Relaxed structures: P42/nmc HfO2(100) on I-4 Cu2ZnSnS4(100)

3 cells of HfO2(100) on 1 of Cu2ZnSnS4(100), with [001] along [010]; the film is strained by +4.7% and +0.7% in the plane and −1.1% along its normal. The learned potential PET-MAD placed the film on the substrate, for up to three pairs of terminations. DFT then relaxed up to 6 Å on each side of the interface, with the rest of the substrate held and the rest of the film rigid, and the same atoms of each slab alone.

The interface (18 Cu, 33 Hf, 66 O, 36 S, 9 Sn and 9 Zn atoms), relaxed in r2SCAN+rVV10:
171
Lattice="5.3958 0 0 0 10.7689 0 0 0 57.6" pbc="T T F"
S 3.938 6.584 6.717
S 1.429 9.623 6.652
Sn 2.661 8.156 7.966
Zn 5.148 5.97 8.417
Cu 0.255 10.191 8.359
Cu 2.686 2.675 9.184
S 1.24 1.166 9.51
S 4.138 4.163 9.562
S 4.058 9.38 9.641
S 1.423 6.748 9.66
Cu 2.729 5.372 10.937
Cu 0.019 8.05 10.921
Zn 2.709 10.719 10.935
Sn 0.029 2.676 11.026
S 4.102 6.687 12.237
S 1.262 9.462 12.275
S 3.975 1.28 12.4
S 1.463 4.11 12.371
Cu 0 0 13.663
Cu 2.698 2.692 13.663
Zn 0 5.385 13.663
Sn 2.698 8.077 13.663
S 1.393 1.3 14.934
S 3.968 4.085 14.968
S 1.305 6.684 15.091
S 4.125 9.469 15.056
Zn 2.698 0 16.361
Sn 0 2.692 16.361
Cu 2.698 5.385 16.361
Cu 0 8.077 16.361
S 4.091 6.684 17.632
S 1.27 9.469 17.666
S 4.003 1.3 17.789
S 1.428 4.085 17.754
Cu 0 0 19.059
Cu 2.698 2.692 19.059
Zn 0 5.385 19.059
Sn 2.698 8.077 19.059
S 1.393 1.3 20.33
S 3.968 4.085 20.364
S 1.305 6.684 20.487
S 4.125 9.469 20.452
Zn 2.698 0 21.757
Sn 0 2.692 21.757
Cu 2.698 5.385 21.757
Cu 0 8.077 21.757
S 4.091 6.684 23.027
S 1.428 4.085 23.15
S 1.27 9.469 23.062
S 4.003 1.3 23.184
Cu 0 0 24.455
Cu 2.698 2.692 24.455
Zn 0 5.385 24.455
Sn 2.698 8.077 24.455
S 1.477 1.213 25.701
S 3.897 4.16 25.747
S 1.247 6.722 25.893
S 4.139 9.454 25.856
Sn 5.326 2.593 26.924
Cu 2.589 5.382 27.238
Cu 5.358 8.122 27.348
Zn 2.631 10.591 27.274
S 4.178 1.171 28.521
S 1.184 4 28.461
S 3.793 6.868 28.529
S 1.471 9.228 28.657
Cu 2.749 2.67 28.927
Zn 0.414 6.119 28.958
Cu 5.232 10.213 29.631
Sn 3.013 7.909 30.811
S 1.297 6.25 30.957
S 3.784 10.141 31.238
O 3.648 7.471 32.738
O 1.238 1.194 33.044
O 4.118 4.557 33.137
O 1.214 4.538 33.213
O 0.92 8.295 33.152
Hf 0.026 6.315 33.317
Hf 0.136 10.224 33.31
O 4.158 1.153 33.352
Hf 0.034 2.882 33.532
Hf 2.601 8.164 34.572
Hf 2.636 1.121 34.683
Hf 2.704 4.663 34.656
O 1.491 6.428 34.833
O 4.243 9.714 34.759
O 1.643 10.074 34.758
O 4.13 6.446 34.921
O 1.445 2.821 35.044
O 4.068 2.933 35.047
O 3.204 0.931 36.648
O 3.117 8.241 36.621
O 3.126 4.725 36.687
O 0.455 0.949 36.784
Hf 4.903 6.375 36.818
O 0.433 8.182 36.818
Hf 4.853 9.925 36.769
Hf 4.982 2.765 36.85
O 0.427 4.596 36.853
Hf 2.115 1.002 38.462
O 1.114 2.798 38.463
O 3.81 2.8 38.461
Hf 2.115 4.592 38.462
O 1.114 6.388 38.463
O 3.81 6.39 38.461
Hf 2.115 8.182 38.462
O 1.114 9.977 38.463
O 3.81 9.979 38.461
O 0.44 0.998 40.224
O 3.14 0.994 40.224
Hf 4.834 2.795 40.225
O 0.44 4.588 40.224
O 3.14 4.584 40.224
Hf 4.834 6.385 40.225
O 0.44 8.178 40.224
O 3.14 8.174 40.224
Hf 4.834 9.974 40.225
Hf 2.115 1.002 41.987
O 1.114 2.798 41.988
O 3.81 2.8 41.986
Hf 2.115 4.592 41.987
O 1.114 6.388 41.988
O 3.81 6.39 41.986
Hf 2.115 8.182 41.987
O 1.114 9.977 41.988
O 3.81 9.979 41.986
O 0.44 0.998 43.749
O 3.14 0.994 43.749
Hf 4.834 2.795 43.75
O 0.44 4.588 43.749
O 3.14 4.584 43.749
Hf 4.834 6.385 43.75
O 0.44 8.178 43.749
O 3.14 8.174 43.749
Hf 4.834 9.974 43.75
Hf 2.115 1.002 45.512
O 1.114 2.798 45.512
O 3.81 2.8 45.511
Hf 2.115 4.592 45.512
O 1.114 6.388 45.512
O 3.81 6.39 45.511
Hf 2.115 8.182 45.512
O 1.114 9.977 45.512
O 3.81 9.979 45.511
Hf 4.913 2.8 47.144
Hf 4.913 6.39 47.144
Hf 4.913 9.979 47.144
O 0.444 1.004 47.154
O 0.444 4.594 47.154
O 0.444 8.184 47.154
O 3.161 1.003 47.325
O 3.161 4.593 47.325
O 3.161 8.183 47.325
O 4.176 2.799 49.057
O 4.176 6.388 49.057
O 4.176 9.978 49.057
O 1.566 2.797 49.154
O 1.566 6.387 49.154
O 1.566 9.976 49.154
Hf 2.724 1.002 49.403
Hf 2.724 4.592 49.403
Hf 2.724 8.181 49.403
Hf 0.096 2.798 50.578
Hf 0.096 6.388 50.578
Hf 0.096 9.978 50.578
O 1.226 1.003 50.934
O 4.147 1.004 50.871
O 1.226 4.593 50.934
O 4.147 4.594 50.871
O 1.226 8.182 50.934
O 4.147 8.184 50.871

The strained slab of P42/nmc HfO2(100) alone (33 Hf and 66 O atoms), relaxed in r2SCAN+rVV10:
99
Lattice="5.3958 0 0 0 10.7689 0 0 0 32" pbc="T T F"
O 1.248 1.005 7.067
O 4.168 1.006 7.126
O 1.248 4.595 7.066
O 4.168 4.596 7.125
O 1.248 8.184 7.067
O 4.168 8.185 7.126
Hf 0.117 2.8 7.423
Hf 0.117 6.39 7.423
Hf 0.117 9.979 7.423
Hf 2.741 1.005 8.59
Hf 2.74 4.594 8.59
Hf 2.741 8.184 8.59
O 1.572 2.8 8.847
O 1.572 6.389 8.847
O 1.572 9.979 8.847
O 4.179 2.8 8.928
O 4.179 6.39 8.928
O 4.179 9.98 8.928
O 3.176 1.008 10.661
O 3.176 4.597 10.661
O 3.176 8.187 10.661
O 0.454 1.001 10.833
Hf 4.92 2.794 10.844
O 0.454 4.591 10.833
Hf 4.92 6.384 10.844
O 0.454 8.181 10.833
Hf 4.92 9.974 10.844
Hf 2.119 1.002 12.475
O 1.119 2.798 12.476
O 3.814 2.8 12.474
Hf 2.119 4.592 12.475
O 1.119 6.388 12.476
O 3.814 6.39 12.474
Hf 2.119 8.182 12.475
O 1.119 9.977 12.476
O 3.814 9.979 12.474
O 0.444 0.998 14.237
O 3.144 0.994 14.237
Hf 4.839 2.795 14.238
O 0.444 4.588 14.237
O 3.144 4.584 14.237
Hf 4.839 6.385 14.238
O 0.444 8.178 14.237
O 3.144 8.174 14.237
Hf 4.839 9.974 14.238
Hf 2.119 1.002 16
O 1.119 2.798 16
O 3.814 2.8 15.999
Hf 2.119 4.592 16
O 1.119 6.388 16
O 3.814 6.39 15.999
Hf 2.119 8.182 16
O 1.119 9.977 16
O 3.814 9.979 15.999
O 0.444 0.998 17.762
O 3.144 0.994 17.762
Hf 4.839 2.795 17.763
O 0.444 4.588 17.762
O 3.144 4.584 17.762
Hf 4.839 6.385 17.763
O 0.444 8.178 17.762
O 3.144 8.174 17.762
Hf 4.839 9.974 17.763
Hf 2.119 1.002 19.524
O 1.119 2.798 19.525
O 3.814 2.8 19.524
Hf 2.119 4.592 19.524
O 1.119 6.388 19.525
O 3.814 6.39 19.524
Hf 2.119 8.182 19.524
O 1.119 9.977 19.525
O 3.814 9.979 19.524
O 0.449 1.004 21.167
Hf 4.917 2.8 21.156
O 0.449 4.594 21.167
Hf 4.917 6.39 21.156
O 0.449 8.184 21.167
Hf 4.917 9.979 21.156
O 3.166 1.003 21.338
O 3.166 4.593 21.338
O 3.166 8.183 21.338
O 4.18 2.799 23.07
O 4.18 6.388 23.07
O 4.18 9.978 23.07
O 1.571 2.797 23.167
O 1.571 6.387 23.167
O 1.571 9.976 23.167
Hf 2.728 1.002 23.415
Hf 2.728 4.592 23.415
Hf 2.728 8.181 23.415
Hf 0.101 2.798 24.591
Hf 0.101 6.388 24.591
Hf 0.101 9.978 24.591
O 1.231 1.003 24.947
O 4.151 1.004 24.884
O 1.231 4.593 24.947
O 4.151 4.594 24.884
O 1.231 8.182 24.947
O 4.151 8.184 24.884
